Relaxed structures from a DFT study of 3-hexyne adsorbed on hydroxylated monoclinic ZrO2(-111), with 4.5 bridging OH per nm²

They can include metastable forms and reference structures, such as a clean host or a free molecule. Learned potentials proposed many of the starting structures, and made any amorphous part.

A slab (C6H22O78Zr36), relaxed in r2SCAN+rVV10 with the first 45 atoms held:
142
Lattice="11.9703 0 0 -4.9808 11.1149 0 0 0 34" pbc="T T F"
H 0.136 2.003 5.001
H 6.455 5.707 5.001
H 0.808 9.414 5
H 7.439 2.711 5.131
H 1.79 6.416 5.131
H -3.862 10.115 5.135
O -0.314 2.757 5.399
O 6.005 6.461 5.4
O 0.357 10.167 5.4
O 7.946 3.331 5.665
O 2.297 7.037 5.664
O -3.355 10.739 5.665
O 10.665 0.424 6.316
O 5.014 4.129 6.315
O -0.636 7.834 6.316
O 4.149 0.677 6.63
O 8.146 0.699 6.563
Zr 9.684 2.355 6.648
O -1.501 4.382 6.631
O 2.496 4.404 6.561
Zr 4.033 6.059 6.648
O -3.155 8.109 6.562
O 4.819 8.087 6.63
Zr -1.617 9.764 6.647
Zr 3.741 2.632 7.046
Zr -1.91 6.337 7.046
Zr 4.411 10.042 7.046
Zr 6.226 0.108 7.101
Zr 0.575 3.813 7.1
Zr 6.894 7.518 7.101
O 1.75 2.014 7.175
O 8.07 5.719 7.178
O 2.42 9.424 7.178
Zr 0.501 0.4 7.405
Zr 6.821 4.106 7.405
Zr 1.17 7.811 7.405
O 5.89 2.14 7.743
O 0.24 5.845 7.743
O 6.559 9.55 7.743
O -0.659 2.231 8.026
O 5.661 5.936 8.027
O 0.011 9.641 8.027
O 8.57 3.07 8.241
O 2.919 6.775 8.241
O -2.731 10.48 8.24
O 3.796 3.013 8.988
O -1.853 6.716 8.989
O 4.467 10.422 8.989
O 6.686 0.195 9.317
O 1.035 3.901 9.317
O 7.357 7.606 9.32
O 0.241 0.314 9.545
O 6.561 4.019 9.546
O 0.912 7.725 9.546
Zr 5.561 2.029 9.843
Zr -0.088 5.735 9.844
Zr 6.232 9.44 9.846
O 4.246 0.463 10.01
O -1.404 4.168 10.013
O 4.917 7.873 10.014
Zr -0.284 2.34 10.168
Zr 6.039 6.043 10.17
Zr 0.387 9.749 10.17
Zr 8.618 3.557 10.264
Zr 2.97 7.261 10.263
Zr -2.681 10.966 10.261
O 9.742 1.726 10.419
O 4.092 5.43 10.42
O -1.558 9.135 10.419
Zr 8.425 0.159 10.585
Zr 2.773 3.864 10.585
Zr -2.875 7.567 10.589
O 1.773 1.875 10.883
O 8.097 5.579 10.886
O 2.449 9.284 10.885
O 7.301 1.992 11.11
O 1.652 5.701 11.113
O -3.997 9.404 11.116
O 4.535 2.876 11.439
O -1.107 6.582 11.444
O 5.212 10.299 11.441
O -0.228 2.83 12.198
O 6.091 6.532 12.195
O 0.453 10.25 12.192
O 8.996 3.658 12.398
O 3.348 7.371 12.399
O -2.311 11.077 12.393
O 8.098 0.048 12.692
O 2.441 3.753 12.687
O -3.206 7.452 12.691
Zr 1.526 1.78 13.024
Zr 7.842 5.488 13.033
Zr 2.199 9.191 13.025
O 6.586 3.875 13.239
O 0.275 0.175 13.288
Zr 7.763 2.084 13.326
Zr 2.12 5.79 13.328
O 0.942 7.588 13.265
Zr -3.531 9.489 13.327
Zr 4.599 3.263 13.375
Zr -1.045 6.962 13.381
Zr 5.269 10.669 13.382
O -1.456 8.931 13.746
O 9.838 1.519 13.805
Zr -1.35 3.534 13.785
O 4.182 5.217 13.791
Zr 4.981 7.246 13.785
O 6.501 8.895 13.819
Zr -0.678 10.959 13.778
O 5.843 1.491 13.871
O 0.199 5.194 13.876
O 3.323 1.767 14.116
O -2.321 5.46 14.116
O 3.991 9.179 14.133
O 6.701 6.256 14.747
O 0.393 2.565 14.771
O 1.053 9.97 14.768
O 8.629 3.136 15.039
O 3.005 6.843 15.039
O -2.598 10.543 15.028
H 0.904 3.214 15.266
H 1.56 10.607 15.283
H 1.952 0.184 15.444
H 8.154 3.88 15.428
H 7.16 6.802 15.409
H 2.549 7.599 15.425
H 6.749 10.664 15.839
H -1.273 8.137 15.946
H -2.579 5.963 16.437
H 5.367 8.623 16.429
H -0.331 6.842 16.742
C 6.272 10.537 16.812
H 5.31 11.055 16.807
C -1.167 7.537 16.854
C 8.319 7.604 17.139
C 7.314 8.276 17.119
C 6.084 9.054 17.139
C -2.458 6.771 17.167
H 6.914 11.024 17.547
H -0.923 8.24 17.651
H -2.379 6.293 18.149
H 5.62 8.95 18.125

A slab (C6H22O78Zr36), relaxed in r2SCAN+rVV10 with the first 45 atoms held:
142
Lattice="11.9703 0 0 -4.9808 11.1149 0 0 0 34" pbc="T T F"
H 0.136 2.003 5.001
H 6.455 5.707 5.001
H 0.808 9.414 5
H 7.439 2.711 5.131
H 1.79 6.416 5.131
H -3.862 10.115 5.135
O -0.314 2.757 5.399
O 6.005 6.461 5.4
O 0.357 10.167 5.4
O 7.946 3.331 5.665
O 2.297 7.037 5.664
O -3.355 10.739 5.665
O 10.665 0.424 6.316
O 5.014 4.129 6.315
O -0.636 7.834 6.316
O 4.149 0.677 6.63
O 8.146 0.699 6.563
Zr 9.684 2.355 6.648
O -1.501 4.382 6.631
O 2.496 4.404 6.561
Zr 4.033 6.059 6.648
O -3.155 8.109 6.562
O 4.819 8.087 6.63
Zr -1.617 9.764 6.647
Zr 3.741 2.632 7.046
Zr -1.91 6.337 7.046
Zr 4.411 10.042 7.046
Zr 6.226 0.108 7.101
Zr 0.575 3.813 7.1
Zr 6.894 7.518 7.101
O 1.75 2.014 7.175
O 8.07 5.719 7.178
O 2.42 9.424 7.178
Zr 0.501 0.4 7.405
Zr 6.821 4.106 7.405
Zr 1.17 7.811 7.405
O 5.89 2.14 7.743
O 0.24 5.845 7.743
O 6.559 9.55 7.743
O -0.659 2.231 8.026
O 5.661 5.936 8.027
O 0.011 9.641 8.027
O 8.57 3.07 8.241
O 2.919 6.775 8.241
O -2.731 10.48 8.24
O 3.795 3.019 8.993
O -1.846 6.723 8.989
O 4.475 10.456 8.969
O 6.682 0.203 9.307
O 1.036 3.899 9.329
O 7.351 7.599 9.305
O 0.244 0.322 9.546
O 6.569 4.031 9.544
O 0.905 7.717 9.542
Zr 5.56 2.041 9.841
Zr 6.226 9.441 9.833
Zr -0.09 5.732 9.856
O 4.249 0.471 10
O -1.404 4.17 10.008
O 4.908 7.863 9.976
Zr 0.387 9.748 10.139
Zr -0.266 2.333 10.21
Zr 6.029 6.048 10.164
Zr 8.626 3.568 10.261
Zr 2.97 7.251 10.252
Zr -2.685 10.995 10.274
O 4.09 5.428 10.434
O -1.544 9.146 10.442
O 9.754 1.729 10.461
Zr 8.418 0.166 10.56
Zr 2.76 3.845 10.615
Zr -2.871 7.579 10.567
O 1.795 1.884 10.914
O 8.098 5.601 10.893
O 2.441 9.284 10.852
O 7.308 2.014 11.107
O 1.646 5.694 11.129
O -3.991 9.392 11.062
O 4.559 2.899 11.445
O 5.112 10.201 11.394
O -1.113 6.606 11.462
O -0.187 2.937 12.208
O 6.104 6.583 12.194
O 0.487 10.288 12.169
O 9.015 3.702 12.399
O 3.332 7.361 12.388
O -2.257 11.064 12.398
O 8.115 0.07 12.674
O 2.452 3.747 12.734
O -3.17 7.535 12.69
O 0.172 0.213 12.758
Zr 7.851 5.529 13.024
Zr 2.248 9.188 12.99
Zr 1.515 1.725 13.133
O 0.908 7.642 13.245
Zr 7.816 2.117 13.319
O 6.613 3.924 13.273
Zr 2.09 5.793 13.332
Zr -3.594 9.573 13.252
Zr 5.268 10.708 13.304
Zr 4.62 3.291 13.374
Zr -1.08 7.062 13.393
Zr -0.555 10.995 13.722
O 9.86 1.535 13.805
Zr -1.318 3.615 13.769
O 4.192 5.248 13.809
O 0.154 5.271 13.849
Zr 4.96 7.263 13.777
O 6.504 8.98 13.837
O 5.914 1.522 13.873
O -1.57 9.087 14.021
O 3.417 1.735 14.065
O -2.335 5.553 14.123
O 4.01 9.177 14.09
O 1.159 9.963 14.71
O 0.352 2.596 14.774
O 6.716 6.338 14.765
O -3.501 11.089 14.814
O 8.691 3.185 15.033
O 2.964 6.875 15.02
H 7.23 6.988 15.257
H 1.636 10.575 15.28
H 0.188 1.86 15.375
H 8.235 3.943 15.415
H 2.506 7.636 15.394
H -2.855 11.103 15.532
H -0.397 8.633 16.213
H 5.089 2.443 16.291
H -2.921 8.771 16.323
H 3.344 2.547 16.474
C 4.155 0.644 16.774
C -0.878 10.55 16.845
C 4.245 2.093 16.898
C -0.911 9.108 17.053
C -2.325 8.544 17.208
H -2.286 7.461 17.334
H -0.322 8.886 17.949
H -2.827 8.976 18.075
C 4.436 2.531 18.352
H 4.5 3.618 18.405
H 5.35 2.108 18.769
H 3.597 2.203 18.967

A slab (C6H22O78Zr36), relaxed in r2SCAN+rVV10 with the first 45 atoms held:
142
Lattice="11.9703 0 0 -4.9808 11.1149 0 0 0 34" pbc="T T F"
H 0.136 2.003 5.001
H 6.455 5.707 5.001
H 0.808 9.414 5
H 7.439 2.711 5.131
H 1.79 6.416 5.131
H -3.862 10.115 5.135
O -0.314 2.757 5.399
O 6.005 6.461 5.4
O 0.357 10.167 5.4
O 7.946 3.331 5.665
O 2.297 7.037 5.664
O -3.355 10.739 5.665
O 10.665 0.424 6.316
O 5.014 4.129 6.315
O -0.636 7.834 6.316
O 4.149 0.677 6.63
O 8.146 0.699 6.563
Zr 9.684 2.355 6.648
O -1.501 4.382 6.631
O 2.496 4.404 6.561
Zr 4.033 6.059 6.648
O -3.155 8.109 6.562
O 4.819 8.087 6.63
Zr -1.617 9.764 6.647
Zr 3.741 2.632 7.046
Zr -1.91 6.337 7.046
Zr 4.411 10.042 7.046
Zr 6.226 0.108 7.101
Zr 0.575 3.813 7.1
Zr 6.894 7.518 7.101
O 1.75 2.014 7.175
O 8.07 5.719 7.178
O 2.42 9.424 7.178
Zr 0.501 0.4 7.405
Zr 6.821 4.106 7.405
Zr 1.17 7.811 7.405
O 5.89 2.14 7.743
O 0.24 5.845 7.743
O 6.559 9.55 7.743
O -0.659 2.231 8.026
O 5.661 5.936 8.027
O 0.011 9.641 8.027
O 8.57 3.07 8.241
O 2.919 6.775 8.241
O -2.731 10.48 8.24
O 3.797 3.012 8.989
O -1.854 6.717 8.988
O 4.466 10.422 8.988
O 6.685 0.196 9.319
O 1.036 3.901 9.319
O 7.354 7.605 9.316
O 0.241 0.314 9.546
O 6.562 4.02 9.546
O 0.911 7.724 9.546
Zr 5.562 2.031 9.844
Zr -0.088 5.736 9.847
Zr 6.23 9.439 9.844
O 4.247 0.464 10.014
O -1.403 4.169 10.015
O 4.915 7.872 10.014
Zr -0.281 2.338 10.169
Zr 6.037 6.044 10.17
Zr 0.385 9.749 10.169
Zr 8.62 3.557 10.262
Zr 2.968 7.259 10.263
Zr -2.682 10.968 10.263
O 9.741 1.725 10.418
O 4.092 5.429 10.419
O -1.56 9.137 10.418
Zr 8.424 0.16 10.586
Zr 2.774 3.864 10.589
Zr -2.876 7.569 10.585
O 1.778 1.875 10.885
O 8.098 5.58 10.885
O 2.444 9.283 10.886
O 7.302 1.997 11.114
O 1.653 5.699 11.118
O -4 9.403 11.111
O 4.543 2.881 11.442
O -1.109 6.597 11.438
O 5.206 10.289 11.439
O -0.229 2.821 12.193
O 6.098 6.538 12.195
O 0.442 10.238 12.199
O 8.996 3.665 12.398
O 3.338 7.364 12.397
O -2.306 11.068 12.396
O 8.09 0.05 12.688
O 2.447 3.75 12.692
O -3.206 7.457 12.691
Zr 1.523 1.782 13.031
Zr 7.846 5.485 13.025
Zr 2.195 9.189 13.025
O 0.269 0.171 13.249
Zr 7.77 2.086 13.329
O 6.591 3.883 13.268
Zr 2.119 5.784 13.342
O 0.945 7.584 13.3
Zr -3.535 9.494 13.325
Zr 4.602 3.256 13.379
Zr -1.053 6.962 13.381
Zr 5.27 10.674 13.375
O 9.834 1.513 13.792
Zr -1.339 3.541 13.781
O 0.175 5.186 13.799
O 4.193 5.219 13.782
Zr 4.973 7.255 13.782
O -1.463 8.928 13.798
Zr -0.683 10.944 13.787
O 5.847 1.492 13.878
O 6.513 8.899 13.872
O 3.326 1.754 14.116
O -2.331 5.473 14.131
O 3.995 9.182 14.112
O 0.389 2.561 14.749
O 6.706 6.268 14.773
O 1.063 9.977 14.772
O 8.658 3.139 15.039
O 3.063 6.863 15.029
O -2.659 10.545 15.037
H 7.216 6.915 15.272
H 1.571 10.63 15.265
H 1.863 0.182 15.43
H 0.88 3.128 15.368
H 8.205 3.897 15.422
H 2.629 7.62 15.44
H 0.218 7.056 15.803
H 4.175 4.609 16.228
H 3.655 2.921 16.315
H -0.926 4.809 16.33
C -0.286 6.824 16.745
H -1.315 7.189 16.706
C 3.601 3.89 16.827
C 2.217 4.339 16.849
C 1.085 4.753 16.932
C -0.251 5.319 17.028
H 0.243 7.382 17.518
H -0.657 5.12 18.025
H 5.249 3.442 18.155
C 4.21 3.768 18.227
H 4.184 4.728 18.741
H 3.661 3.044 18.828

A slab (C6H22O78Zr36), relaxed in r2SCAN+rVV10 with the first 45 atoms held:
142
Lattice="11.9703 0 0 -4.9808 11.1149 0 0 0 34" pbc="T T F"
H 0.136 2.003 5.001
H 6.455 5.707 5.001
H 0.808 9.414 5
H 7.439 2.711 5.131
H 1.79 6.416 5.131
H -3.862 10.115 5.135
O -0.314 2.757 5.399
O 6.005 6.461 5.4
O 0.357 10.167 5.4
O 7.946 3.331 5.665
O 2.297 7.037 5.664
O -3.355 10.739 5.665
O 10.665 0.424 6.316
O 5.014 4.129 6.315
O -0.636 7.834 6.316
O 4.149 0.677 6.63
O 8.146 0.699 6.563
Zr 9.684 2.355 6.648
O -1.501 4.382 6.631
O 2.496 4.404 6.561
Zr 4.033 6.059 6.648
O -3.155 8.109 6.562
O 4.819 8.087 6.63
Zr -1.617 9.764 6.647
Zr 3.741 2.632 7.046
Zr -1.91 6.337 7.046
Zr 4.411 10.042 7.046
Zr 6.226 0.108 7.101
Zr 0.575 3.813 7.1
Zr 6.894 7.518 7.101
O 1.75 2.014 7.175
O 8.07 5.719 7.178
O 2.42 9.424 7.178
Zr 0.501 0.4 7.405
Zr 6.821 4.106 7.405
Zr 1.17 7.811 7.405
O 5.89 2.14 7.743
O 0.24 5.845 7.743
O 6.559 9.55 7.743
O -0.659 2.231 8.026
O 5.661 5.936 8.027
O 0.011 9.641 8.027
O 8.57 3.07 8.241
O 2.919 6.775 8.241
O -2.731 10.48 8.24
O 3.796 3.011 8.988
O -1.854 6.716 8.988
O 4.466 10.422 8.988
O 6.685 0.195 9.318
O 1.035 3.899 9.318
O 7.355 7.606 9.319
O 0.241 0.315 9.546
O 6.561 4.019 9.546
O 0.912 7.725 9.546
Zr 5.561 2.029 9.843
Zr -0.087 5.735 9.842
Zr 6.231 9.441 9.847
O 4.246 0.462 10.015
O -1.403 4.168 10.014
O 4.917 7.874 10.016
Zr -0.284 2.339 10.169
Zr 6.038 6.043 10.169
Zr 0.386 9.749 10.17
Zr 8.618 3.558 10.264
Zr 2.969 7.261 10.263
Zr -2.682 10.964 10.263
O 9.741 1.727 10.418
O 4.091 5.429 10.419
O -1.559 9.134 10.418
Zr 8.425 0.16 10.585
Zr 2.773 3.863 10.586
Zr -2.878 7.569 10.587
O 1.774 1.872 10.888
O 8.097 5.58 10.886
O 2.447 9.284 10.886
O 7.301 1.993 11.111
O 1.652 5.7 11.113
O -3.999 9.405 11.116
O 4.538 2.88 11.44
O -1.107 6.586 11.438
O 5.211 10.302 11.44
O -0.227 2.829 12.199
O 6.091 6.527 12.195
O 0.444 10.241 12.197
O 8.995 3.658 12.397
O 3.346 7.367 12.398
O -2.311 11.065 12.398
O 8.095 0.048 12.692
O 2.441 3.753 12.689
O -3.202 7.457 12.689
Zr 1.526 1.777 13.027
Zr 7.843 5.489 13.032
Zr 2.196 9.189 13.024
O 0.273 0.175 13.294
Zr 7.766 2.085 13.326
O 6.589 3.877 13.251
Zr 2.121 5.789 13.33
O 0.942 7.586 13.266
Zr -3.534 9.488 13.34
Zr 4.601 3.262 13.377
Zr -1.046 6.959 13.374
Zr 5.266 10.668 13.383
O 9.837 1.52 13.798
Zr -1.351 3.536 13.787
O 4.186 5.217 13.795
Zr 4.981 7.246 13.783
O -1.458 8.918 13.796
O 6.496 8.892 13.801
Zr -0.68 10.955 13.786
O 5.844 1.489 13.873
O 0.197 5.196 13.877
O 3.325 1.768 14.113
O -2.322 5.463 14.109
O 3.989 9.176 14.126
O 0.392 2.566 14.772
O 6.715 6.272 14.754
O 1.059 9.974 14.771
O 8.639 3.138 15.039
O 3.007 6.843 15.039
O -2.603 10.562 15.029
H 0.901 3.216 15.269
H 1.568 10.625 15.267
H 1.939 0.2 15.442
H 8.171 3.884 15.432
H 7.201 6.838 15.377
H 2.551 7.601 15.422
H 6.438 10.729 15.813
H -1.614 8.113 16.154
H 5.326 8.451 16.309
H -2.294 5.697 16.583
H 4.832 10.818 16.594
C 5.868 10.495 16.718
C -3.504 8.159 17.023
C 7.305 8.492 17.021
C 5.942 8.999 17.033
C -2.097 7.798 17.088
H -0.785 6.104 17.406
C -1.856 6.311 17.369
H 6.316 11.088 17.516
H -1.625 8.405 17.869
H 5.488 8.801 18.009
H -2.297 6.022 18.324

A slab (C6H22O78Zr36), relaxed in r2SCAN+rVV10 with the first 45 atoms held:
142
Lattice="11.9703 0 0 -4.9808 11.1149 0 0 0 34" pbc="T T F"
H 0.136 2.003 5.001
H 6.455 5.707 5.001
H 0.808 9.414 5
H 7.439 2.711 5.131
H 1.79 6.416 5.131
H -3.862 10.115 5.135
O -0.314 2.757 5.399
O 6.005 6.461 5.4
O 0.357 10.167 5.4
O 7.946 3.331 5.665
O 2.297 7.037 5.664
O -3.355 10.739 5.665
O 10.665 0.424 6.316
O 5.014 4.129 6.315
O -0.636 7.834 6.316
O 4.149 0.677 6.63
O 8.146 0.699 6.563
Zr 9.684 2.355 6.648
O -1.501 4.382 6.631
O 2.496 4.404 6.561
Zr 4.033 6.059 6.648
O -3.155 8.109 6.562
O 4.819 8.087 6.63
Zr -1.617 9.764 6.647
Zr 3.741 2.632 7.046
Zr -1.91 6.337 7.046
Zr 4.411 10.042 7.046
Zr 6.226 0.108 7.101
Zr 0.575 3.813 7.1
Zr 6.894 7.518 7.101
O 1.75 2.014 7.175
O 8.07 5.719 7.178
O 2.42 9.424 7.178
Zr 0.501 0.4 7.405
Zr 6.821 4.106 7.405
Zr 1.17 7.811 7.405
O 5.89 2.14 7.743
O 0.24 5.845 7.743
O 6.559 9.55 7.743
O -0.659 2.231 8.026
O 5.661 5.936 8.027
O 0.011 9.641 8.027
O 8.57 3.07 8.241
O 2.919 6.775 8.241
O -2.731 10.48 8.24
O 3.789 3.015 8.972
O -1.869 6.678 8.998
O 4.469 10.416 8.99
O 6.68 0.178 9.31
O 1.012 3.905 9.312
O 7.361 7.579 9.335
O 0.241 0.309 9.545
O 6.573 4.029 9.54
O 0.915 7.729 9.543
Zr 5.559 2.03 9.841
Zr -0.097 5.735 9.842
Zr 6.236 9.435 9.846
O 4.251 0.466 10.046
O 4.928 7.873 10.032
O -1.398 4.161 10.122
Zr -0.272 2.33 10.182
Zr 6.041 6.027 10.183
Zr 0.389 9.742 10.165
Zr -2.682 10.96 10.248
Zr 8.616 3.517 10.293
Zr 2.973 7.275 10.256
O 9.749 1.716 10.418
O 4.081 5.458 10.391
O -1.578 9.125 10.385
Zr 8.425 0.163 10.581
Zr 2.772 3.886 10.556
Zr -2.878 7.559 10.601
O 1.794 1.878 10.854
O 2.463 9.298 10.897
O 8.113 5.513 10.963
O 7.299 1.991 11.058
O 1.643 5.715 11.107
O -4.002 9.403 11.116
O 4.548 2.997 11.375
O -1.086 6.632 11.441
O 5.232 10.294 11.443
O -0.251 2.683 12.231
O 6.083 6.472 12.218
O 0.41 10.107 12.183
O 3.323 7.358 12.395
O -2.324 11.06 12.387
O 8.951 3.522 12.623
O 2.436 3.753 12.647
O 8.181 0.086 12.693
O -3.223 7.457 12.69
Zr 1.536 1.761 13.004
Zr 2.164 9.204 13.034
Zr 7.82 5.436 13.091
O 0.261 0.146 13.32
O 5.646 1.406 13.314
Zr 4.542 3.244 13.331
Zr 2.146 5.804 13.313
Zr -3.53 9.487 13.326
Zr 7.593 1.988 13.446
Zr -1.062 7.011 13.374
O 0.957 7.607 13.374
Zr 5.301 10.576 13.393
O 6.557 3.843 13.46
Zr -1.214 3.714 13.813
O 0.182 5.25 13.808
O 4.163 5.223 13.764
Zr 4.955 7.215 13.803
O -1.48 8.934 13.802
O 6.492 8.876 13.842
Zr -0.696 10.961 13.765
O 3.311 1.775 14.149
O -2.335 5.524 14.116
O 3.993 9.135 14.106
O 9.79 1.361 14.314
O 0.586 2.656 14.654
O 1.102 10.155 14.727
O 6.69 6.291 14.786
O -2.655 10.547 15.034
O 3.037 6.819 15.052
H 1.576 10.902 15.157
H 1.879 0.197 15.414
O 7.179 1.555 15.382
H 7.204 6.875 15.353
H 2.588 7.579 15.442
H 0.971 2.922 15.491
C 10.023 1.736 15.65
C 10.016 3.055 15.864
H 7.838 1.831 16.029
H 6.122 11.079 16.057
H 3.655 10.405 16.198
C 10.353 0.594 16.568
H -0.024 4.864 16.651
C 4.204 10.835 17.036
C 10.207 3.675 17.217
H 9.52 4.523 17.315
H 10.872 1 17.441
H 0.373 3.357 17.495
C -0.339 4.188 17.452
H 8.484 0.301 17.637
H 4.574 10.012 17.651
H 9.943 2.978 18.025
H -0.26 4.73 18.397

The free adsorbate (C6H10), relaxed in r2SCAN+rVV10:
16
C6H10
C 2.564 -0.857 -0.146
C 1.33 -1.713 0.156
C 0.1 -0.939 0.163
C -0.904 -0.272 0.163
C -2.095 0.561 0.156
C -1.788 2.026 -0.17
H 2.472 -0.382 -1.123
H 3.466 -1.47 -0.143
H 2.677 -0.071 0.6
H 1.454 -2.207 1.125
H 1.249 -2.515 -0.585
H -2.81 0.165 -0.572
H -2.588 0.497 1.131
H -1.1 2.446 0.564
H -2.703 2.619 -0.165
H -1.325 2.112 -1.153
